Relaxed structures: Fm-3m CoSi2(111) on Pnma TlAgTe(001)

7 cells of CoSi2(111) on 2 of TlAgTe(001), with [12-3] along [010]; the film is strained by +1.5% and −1.8% in the plane and +0.4% along its normal. The learned potential PET-MAD placed the film on the substrate, for up to three pairs of terminations. DFT then relaxed up to 6 Å on each side of the interface, with the rest of the substrate held and the rest of the film rigid, and the same atoms of each slab alone.

The interface (24 Ag, 28 Co, 56 Si, 24 Te and 24 Tl atoms), relaxed in r2SCAN+rVV10:
156
Lattice="-9.7517 0 0 -4.8758 -8.7247 0 0 0 48" pbc="T T F"
Te -8.527 -6.085 6.747
Te -3.651 -6.085 6.747
Tl -10.961 -8.374 7.114
Tl -6.085 -8.374 7.114
Ag -8.53 -3.561 7.54
Ag -3.654 -3.561 7.54
Tl -10.966 -4.614 8.871
Tl -6.09 -4.614 8.871
Te -8.533 -1.441 9.108
Te -3.658 -1.441 9.108
Ag -13.406 -7.132 9.343
Ag -8.531 -7.132 9.343
Ag -6.094 -1.536 10.547
Ag -1.218 -1.536 10.547
Te -10.969 -7.217 10.872
Te -6.093 -7.217 10.872
Tl -8.528 -4.423 11.438
Tl -3.652 -4.423 11.438
Tl -8.533 -0.109 12.543
Tl -3.657 -0.109 12.543
Te -10.971 -2.749 13.094
Te -6.095 -2.749 13.094
Ag -10.971 -5.788 13.27
Ag -6.095 -5.788 13.27
Ag -8.533 -2.937 14.549
Ag -3.657 -2.937 14.549
Te -8.533 -5.976 14.725
Te -3.657 -5.976 14.725
Tl -10.971 -8.616 15.276
Tl -6.095 -8.616 15.276
Tl -10.971 -4.254 16.458
Tl -6.095 -4.254 16.458
Te -8.533 -1.614 17.009
Te -3.657 -1.614 17.009
Ag -13.409 -7.299 17.186
Ag -8.533 -7.299 17.186
Ag -6.095 -1.425 18.464
Ag -1.219 -1.425 18.464
Te -10.971 -7.111 18.64
Te -6.095 -7.111 18.64
Tl -8.533 -4.471 19.191
Tl -3.657 -4.471 19.191
Tl -8.533 -0.109 20.374
Tl -3.657 -0.109 20.374
Te -10.971 -2.749 20.924
Te -6.095 -2.749 20.924
Ag -10.971 -5.788 21.101
Ag -6.095 -5.788 21.101
Ag -8.533 -2.937 22.379
Ag -3.657 -2.937 22.379
Te -8.533 -5.976 22.556
Te -3.657 -5.976 22.556
Tl -10.971 -8.616 23.106
Tl -6.095 -8.616 23.106
Tl -11.033 -4.105 24.224
Tl -5.982 -4.267 24.295
Ag -8.474 -7.57 24.917
Te -3.738 -1.79 24.941
Te -8.503 -1.565 24.854
Ag -13.377 -7.255 25.042
Ag -1.241 -1.239 26.175
Te -10.87 -6.791 26.303
Ag -6.107 -0.936 26.37
Te -6.099 -7.017 26.478
Tl -8.435 -4.483 26.659
Tl -13.571 -8.706 28.237
Tl -3.604 -4.723 28.155
Tl -3.303 -0.647 28.373
Te -10.404 -2.944 28.739
Te -6.169 -2.564 28.781
Ag -10.606 -7.061 28.946
Ag -6.934 -6.154 28.925
Si -8.546 -7.541 30.823
Si -5.059 -6.312 30.816
Si -11.357 -5.134 30.809
Si -7.836 -3.881 30.83
Si -4.342 -2.6 30.806
Si -0.923 -1.277 30.797
Si -7.164 -0.041 30.897
Co -9.948 -3.424 31.302
Co -14.147 -8.372 31.414
Co -3.666 -4.649 31.406
Co -6.505 -2.145 31.36
Co -3.004 -0.893 31.423
Co -10.644 -7.151 31.47
Co -7.175 -5.882 31.455
Si -9.288 -5.461 32.242
Si -5.767 -4.213 32.228
Si -2.28 -2.967 32.218
Si -8.604 -1.729 32.191
Si -5.089 -0.506 32.234
Si -6.496 -7.944 32.251
Si -12.767 -6.709 32.258
Si -14.158 -8.374 33.733
Si -3.696 -4.636 33.727
Si -9.968 -3.397 33.688
Si -6.496 -2.147 33.703
Si -3.009 -0.896 33.735
Si -10.675 -7.134 33.762
Si -7.189 -5.876 33.751
Co -6.508 -7.954 34.513
Co -12.784 -6.71 34.52
Co -9.299 -5.446 34.506
Co -5.802 -4.202 34.496
Co -2.313 -2.97 34.485
Co -8.603 -1.733 34.468
Co -5.122 -0.491 34.503
Si -8.623 -7.527 35.273
Si -5.137 -6.272 35.274
Si -11.407 -5.032 35.276
Si -7.914 -3.778 35.272
Si -4.422 -2.543 35.272
Si -0.95 -1.297 35.274
Si -7.233 -0.062 35.272
Si -6.545 -7.945 36.796
Si -12.814 -6.699 36.796
Si -9.331 -5.453 36.796
Si -5.848 -4.206 36.796
Si -2.365 -2.96 36.796
Si -8.634 -1.713 36.796
Si -5.152 -0.467 36.796
Co -8.657 -7.516 37.571
Co -5.175 -6.269 37.571
Co -11.444 -5.023 37.571
Co -7.961 -3.776 37.571
Co -4.478 -2.53 37.571
Co -0.995 -1.284 37.571
Co -7.264 -0.037 37.571
Si -14.245 -8.332 38.35
Si -10.763 -7.086 38.35
Si -7.28 -5.84 38.35
Si -3.797 -4.593 38.35
Si -10.066 -3.347 38.35
Si -6.583 -2.1 38.35
Si -3.101 -0.854 38.35
Si -8.655 -7.522 39.868
Si -5.172 -6.276 39.868
Si -11.441 -5.03 39.868
Si -7.958 -3.783 39.868
Si -4.476 -2.537 39.868
Si -0.993 -1.29 39.868
Si -7.262 -0.044 39.868
Co -14.244 -8.345 40.65
Co -10.761 -7.098 40.65
Co -7.278 -5.852 40.65
Co -3.795 -4.606 40.65
Co -10.064 -3.359 40.65
Co -6.582 -2.113 40.65
Co -3.099 -0.867 40.65
Si -6.596 -7.915 41.273
Si -12.865 -6.668 41.273
Si -9.382 -5.422 41.273
Si -5.9 -4.176 41.273
Si -2.417 -2.929 41.273
Si -8.686 -1.683 41.273
Si -5.203 -0.436 41.273

The strained slab of Fm-3m CoSi2(111) alone (28 Co and 56 Si atoms), relaxed in r2SCAN+rVV10:
84
Lattice="-9.7517 0 0 -4.8758 -8.7247 0 0 0 24" pbc="T T F"
Si -8.494 -7.568 6.748
Si -5.012 -6.321 6.748
Si -11.28 -5.075 6.748
Si -7.798 -3.828 6.748
Si -4.315 -2.582 6.748
Si -0.832 -1.336 6.748
Si -7.101 -0.089 6.748
Co -14.079 -8.388 7.411
Co -10.597 -7.141 7.411
Co -7.114 -5.895 7.411
Co -3.631 -4.649 7.411
Co -9.9 -3.402 7.411
Co -6.417 -2.156 7.411
Co -2.934 -0.909 7.411
Si -6.435 -7.965 8.18
Si -12.704 -6.718 8.18
Si -9.221 -5.472 8.18
Si -5.738 -4.225 8.18
Si -2.256 -2.979 8.18
Si -8.525 -1.733 8.18
Si -5.042 -0.486 8.18
Si -14.101 -8.382 9.696
Si -10.618 -7.135 9.696
Si -7.135 -5.889 9.696
Si -3.652 -4.642 9.696
Si -9.921 -3.396 9.696
Si -6.438 -2.15 9.696
Si -2.956 -0.903 9.696
Co -6.457 -7.96 10.474
Co -12.726 -6.713 10.474
Co -9.243 -5.467 10.474
Co -5.76 -4.221 10.474
Co -2.277 -2.974 10.474
Co -8.546 -1.728 10.474
Co -5.064 -0.481 10.474
Si -8.568 -7.532 11.228
Si -5.085 -6.286 11.228
Si -11.354 -5.039 11.228
Si -7.872 -3.793 11.228
Si -4.389 -2.546 11.228
Si -0.906 -1.3 11.228
Si -7.175 -0.054 11.228
Si -6.483 -7.953 12.76
Si -12.752 -6.707 12.76
Si -9.269 -5.46 12.76
Si -5.787 -4.214 12.76
Si -2.304 -2.967 12.76
Si -8.573 -1.721 12.76
Si -5.09 -0.475 12.76
Co -8.596 -7.523 13.535
Co -5.113 -6.277 13.535
Co -11.382 -5.03 13.535
Co -7.899 -3.784 13.535
Co -4.417 -2.538 13.535
Co -0.934 -1.291 13.535
Co -7.203 -0.045 13.535
Si -14.184 -8.34 14.314
Si -10.701 -7.094 14.314
Si -7.218 -5.847 14.314
Si -3.736 -4.601 14.314
Si -10.004 -3.354 14.314
Si -6.522 -2.108 14.314
Si -3.039 -0.862 14.314
Si -8.594 -7.53 15.831
Si -5.111 -6.284 15.831
Si -11.38 -5.037 15.831
Si -7.897 -3.791 15.831
Si -4.414 -2.545 15.831
Si -0.931 -1.298 15.831
Si -7.2 -0.052 15.831
Co -14.182 -8.352 16.614
Co -10.699 -7.106 16.614
Co -7.216 -5.86 16.614
Co -3.734 -4.613 16.614
Co -10.003 -3.367 16.614
Co -6.52 -2.121 16.614
Co -3.037 -0.874 16.614
Si -6.535 -7.922 17.237
Si -12.803 -6.676 17.237
Si -9.321 -5.429 17.237
Si -5.838 -4.183 17.237
Si -2.355 -2.937 17.237
Si -8.624 -1.69 17.237
Si -5.141 -0.444 17.237

The interface (24 Ag, 28 Co, 56 Si, 24 Te and 24 Tl atoms), relaxed in r2SCAN+rVV10:
156
Lattice="-9.7517 0 0 -4.8758 -8.7247 0 0 0 50.4" pbc="T T F"
Tl -6.088 -0.215 7.342
Tl -1.213 -0.215 7.342
Te -8.539 -1.992 8.613
Te -3.663 -1.992 8.613
Ag -13.396 -8.197 9.766
Ag -8.52 -8.197 9.766
Te -10.958 -6.947 10.344
Te -6.082 -6.947 10.344
Ag -6.098 -1.329 10.294
Ag -1.222 -1.329 10.294
Tl -8.527 -4.476 10.88
Tl -3.651 -4.476 10.88
Tl -8.534 -0.228 12.563
Tl -3.658 -0.228 12.563
Te -10.971 -2.775 12.721
Te -6.095 -2.775 12.721
Ag -10.971 -5.843 12.946
Ag -6.095 -5.843 12.946
Ag -8.533 -2.937 14.236
Ag -3.657 -2.937 14.236
Te -8.533 -5.976 14.412
Te -3.657 -5.976 14.412
Tl -10.971 -8.616 14.963
Tl -6.095 -8.616 14.963
Tl -10.971 -4.254 16.145
Tl -6.095 -4.254 16.145
Te -8.533 -1.614 16.696
Te -3.657 -1.614 16.696
Ag -13.409 -7.299 16.873
Ag -8.533 -7.299 16.873
Ag -6.095 -1.425 18.151
Ag -1.219 -1.425 18.151
Te -10.971 -7.111 18.327
Te -6.095 -7.111 18.327
Tl -8.533 -4.471 18.878
Tl -3.657 -4.471 18.878
Tl -8.533 -0.109 20.061
Tl -3.657 -0.109 20.061
Te -10.971 -2.749 20.611
Te -6.095 -2.749 20.611
Ag -10.971 -5.788 20.788
Ag -6.095 -5.788 20.788
Ag -8.533 -2.937 22.066
Ag -3.657 -2.937 22.066
Te -8.533 -5.976 22.243
Te -3.657 -5.976 22.243
Tl -10.971 -8.616 22.793
Tl -6.095 -8.616 22.793
Tl -10.971 -4.254 23.976
Tl -6.095 -4.254 23.976
Te -8.533 -1.614 24.526
Te -3.657 -1.614 24.526
Ag -13.409 -7.299 24.703
Ag -8.533 -7.299 24.703
Ag -6.048 -1.314 25.91
Ag -1.214 -1.445 26.002
Te -6.134 -7.239 26.201
Te -10.943 -7.106 26.251
Tl -3.677 -4.485 26.573
Tl -8.639 -4.365 26.707
Tl -8.396 -0.337 27.762
Te -6.154 -2.868 28.226
Ag -5.947 -5.748 28.471
Te -11.216 -2.79 28.455
Tl -3.877 -0.267 28.462
Ag -11.085 -5.581 28.623
Tl -5.358 -8.561 30.308
Tl -3.901 -5.058 30.287
Te -11.357 -7.681 30.567
Te -7.795 -6.039 30.621
Ag -10.046 -3.722 30.708
Ag -6.781 -2.231 30.739
Si -8.899 -7.828 32.591
Si -11.676 -5.26 32.617
Si -8.234 -4.007 32.603
Si -4.767 -2.763 32.566
Si -1.286 -1.593 32.62
Si -7.582 -0.353 32.599
Si -5.443 -6.545 32.676
Co -11.008 -7.357 33.139
Co -4.054 -4.857 33.088
Co -14.532 -8.611 33.206
Co -7.548 -6.1 33.212
Co -3.378 -1.131 33.198
Co -10.327 -3.621 33.262
Co -6.868 -2.371 33.265
Si -6.871 -8.188 34.03
Si -13.109 -6.94 34.001
Si -9.642 -5.698 34.028
Si -6.149 -4.427 34.01
Si -2.699 -3.19 34.022
Si -5.484 -0.702 34.026
Si -8.976 -1.939 34.073
Si -14.53 -8.597 35.529
Si -11.035 -7.356 35.494
Si -7.561 -6.108 35.525
Si -4.072 -4.864 35.479
Si -3.389 -1.119 35.518
Si -10.356 -3.617 35.55
Si -6.871 -2.367 35.551
Co -6.884 -8.174 36.298
Co -13.142 -6.923 36.269
Co -9.673 -5.694 36.293
Co -6.172 -4.449 36.281
Co -2.72 -3.195 36.291
Co -8.979 -1.94 36.322
Co -5.491 -0.689 36.296
Si -8.99 -7.748 37.07
Si -5.497 -6.505 37.066
Si -11.782 -5.256 37.07
Si -8.289 -4.019 37.067
Si -4.818 -2.761 37.069
Si -1.342 -1.52 37.067
Si -7.599 -0.259 37.068
Si -6.918 -8.171 38.591
Si -13.187 -6.925 38.591
Si -9.704 -5.678 38.591
Si -6.222 -4.432 38.591
Si -2.739 -3.186 38.591
Si -9.008 -1.939 38.591
Si -5.525 -0.693 38.591
Co -9.031 -7.741 39.365
Co -5.548 -6.495 39.365
Co -11.817 -5.249 39.365
Co -8.334 -4.002 39.365
Co -4.851 -2.756 39.365
Co -1.369 -1.509 39.365
Co -7.638 -0.263 39.365
Si -4.867 -8.558 40.145
Si -11.136 -7.312 40.145
Si -7.653 -6.065 40.145
Si -4.17 -4.819 40.145
Si -10.44 -3.573 40.145
Si -6.957 -2.326 40.145
Si -3.474 -1.08 40.145
Si -9.028 -7.748 41.662
Si -5.546 -6.502 41.662
Si -11.815 -5.255 41.662
Si -8.332 -4.009 41.662
Si -4.849 -2.763 41.662
Si -1.367 -1.516 41.662
Si -7.635 -0.27 41.662
Co -4.865 -8.571 42.444
Co -11.134 -7.324 42.444
Co -7.652 -6.078 42.444
Co -4.169 -4.832 42.444
Co -10.438 -3.585 42.444
Co -6.955 -2.339 42.444
Co -3.472 -1.092 42.444
Si -6.97 -8.14 43.067
Si -13.239 -6.894 43.067
Si -9.756 -5.648 43.067
Si -6.273 -4.401 43.067
Si -2.79 -3.155 43.067
Si -9.059 -1.909 43.067
Si -5.577 -0.662 43.067

The interface (24 Ag, 28 Co, 56 Si, 24 Te and 24 Tl atoms), relaxed in r2SCAN+rVV10:
156
Lattice="-9.7517 0 0 -4.8758 -8.7247 0 0 0 48" pbc="T T F"
Tl -10.966 -4.087 6.616
Tl -6.09 -4.087 6.616
Te -8.53 -2.106 7.365
Te -3.654 -2.106 7.365
Ag -13.4 -8.202 8.287
Ag -8.524 -8.202 8.287
Ag -6.092 -1.274 8.847
Ag -1.216 -1.274 8.847
Te -10.963 -6.949 8.911
Te -6.088 -6.949 8.911
Tl -8.528 -4.534 9.719
Tl -3.652 -4.534 9.719
Tl -8.533 -0.233 11.113
Tl -3.657 -0.233 11.113
Te -10.97 -2.724 11.354
Te -6.095 -2.724 11.354
Ag -10.97 -5.879 11.529
Ag -6.094 -5.879 11.529
Ag -8.533 -2.937 12.857
Ag -3.657 -2.937 12.857
Te -8.533 -5.976 13.034
Te -3.657 -5.976 13.034
Tl -10.971 -8.616 13.584
Tl -6.095 -8.616 13.584
Tl -10.971 -4.254 14.767
Tl -6.095 -4.254 14.767
Te -8.533 -1.614 15.318
Te -3.657 -1.614 15.318
Ag -13.409 -7.299 15.494
Ag -8.533 -7.299 15.494
Ag -6.095 -1.425 16.772
Ag -1.219 -1.425 16.772
Te -10.971 -7.111 16.949
Te -6.095 -7.111 16.949
Tl -8.533 -4.471 17.5
Tl -3.657 -4.471 17.5
Tl -8.533 -0.109 18.682
Tl -3.657 -0.109 18.682
Te -10.971 -2.749 19.233
Te -6.095 -2.749 19.233
Ag -10.971 -5.788 19.41
Ag -6.095 -5.788 19.41
Ag -8.533 -2.937 20.688
Ag -3.657 -2.937 20.688
Te -8.533 -5.976 20.864
Te -3.657 -5.976 20.864
Tl -10.971 -8.616 21.415
Tl -6.095 -8.616 21.415
Tl -10.971 -4.254 22.597
Tl -6.095 -4.254 22.597
Te -8.533 -1.614 23.148
Te -3.657 -1.614 23.148
Ag -13.409 -7.299 23.325
Ag -8.533 -7.299 23.325
Ag -6.093 -1.432 24.589
Te -10.952 -7.086 24.755
Te -6.115 -7.003 24.825
Ag -1.251 -1.874 24.75
Tl -8.598 -4.427 25.246
Tl -3.684 -4.417 25.425
Tl -8.601 -0.269 26.239
Tl -3.547 -0.217 26.443
Te -5.993 -2.622 27.09
Ag -10.888 -5.787 27.242
Ag -6.478 -5.42 27.177
Te -10.871 -2.998 27.343
Tl -11.639 -8.182 28.706
Tl -0.962 -0.044 28.657
Te -8.524 -6.441 28.864
Te -4.164 -5.646 28.929
Ag -8.105 -2.985 28.937
Ag -3.68 -2.524 28.933
Si -8.952 -4.646 30.88
Si -5.419 -3.437 30.934
Si -1.913 -2.283 30.91
Si -8.212 -1.005 30.902
Si -9.594 -8.51 30.957
Si -12.305 -5.942 30.968
Si -6.096 -7.201 31.087
Co -11.671 -8.04 31.514
Co -8.213 -6.789 31.451
Co -4.745 -5.516 31.508
Co -7.514 -3.037 31.514
Co -4.024 -1.805 31.506
Co -0.558 -0.543 31.495
Co -10.983 -4.289 31.639
Si -13.755 -7.605 32.336
Si -6.86 -5.089 32.319
Si -6.144 -1.383 32.35
Si -2.655 -0.15 32.337
Si -10.28 -6.363 32.358
Si -3.342 -3.867 32.362
Si -9.621 -2.596 32.371
Si -11.695 -8.033 33.844
Si -8.217 -6.784 33.817
Si -4.743 -5.53 33.835
Si -7.527 -3.04 33.84
Si -4.048 -1.804 33.839
Si -0.557 -0.542 33.839
Si -11.007 -4.283 33.9
Co -13.808 -7.599 34.605
Co -10.317 -6.37 34.617
Co -6.853 -5.12 34.592
Co -3.374 -3.866 34.627
Co -9.624 -2.603 34.632
Co -6.149 -1.377 34.619
Co -2.669 -0.12 34.6
Si -9.648 -8.432 35.391
Si -6.165 -7.173 35.385
Si -12.432 -5.932 35.388
Si -8.953 -4.681 35.394
Si -5.484 -3.446 35.389
Si -1.992 -2.184 35.389
Si -8.252 -0.932 35.391
Si -13.844 -7.597 36.911
Si -10.362 -6.351 36.911
Si -6.879 -5.104 36.911
Si -3.396 -3.858 36.911
Si -9.665 -2.611 36.911
Si -6.182 -1.365 36.911
Si -2.7 -0.119 36.911
Co -9.688 -8.414 37.686
Co -6.205 -7.167 37.686
Co -12.474 -5.921 37.686
Co -8.991 -4.674 37.686
Co -5.509 -3.428 37.686
Co -2.026 -2.182 37.686
Co -8.295 -0.935 37.686
Si -11.793 -7.984 38.465
Si -8.31 -6.738 38.465
Si -4.828 -5.491 38.465
Si -11.097 -4.245 38.465
Si -7.614 -2.998 38.465
Si -4.131 -1.752 38.465
Si -0.648 -0.506 38.465
Si -9.686 -8.42 39.983
Si -6.203 -7.174 39.983
Si -12.472 -5.928 39.983
Si -8.989 -4.681 39.983
Si -5.506 -3.435 39.983
Si -2.024 -2.188 39.983
Si -8.293 -0.942 39.983
Co -11.791 -7.997 40.765
Co -8.309 -6.75 40.765
Co -4.826 -5.504 40.765
Co -11.095 -4.257 40.765
Co -7.612 -3.011 40.765
Co -4.129 -1.765 40.765
Co -0.647 -0.518 40.765
Si -13.896 -7.566 41.388
Si -10.413 -6.32 41.388
Si -6.93 -5.074 41.388
Si -3.447 -3.827 41.388
Si -9.716 -2.581 41.388
Si -6.234 -1.334 41.388
Si -2.751 -0.088 41.388
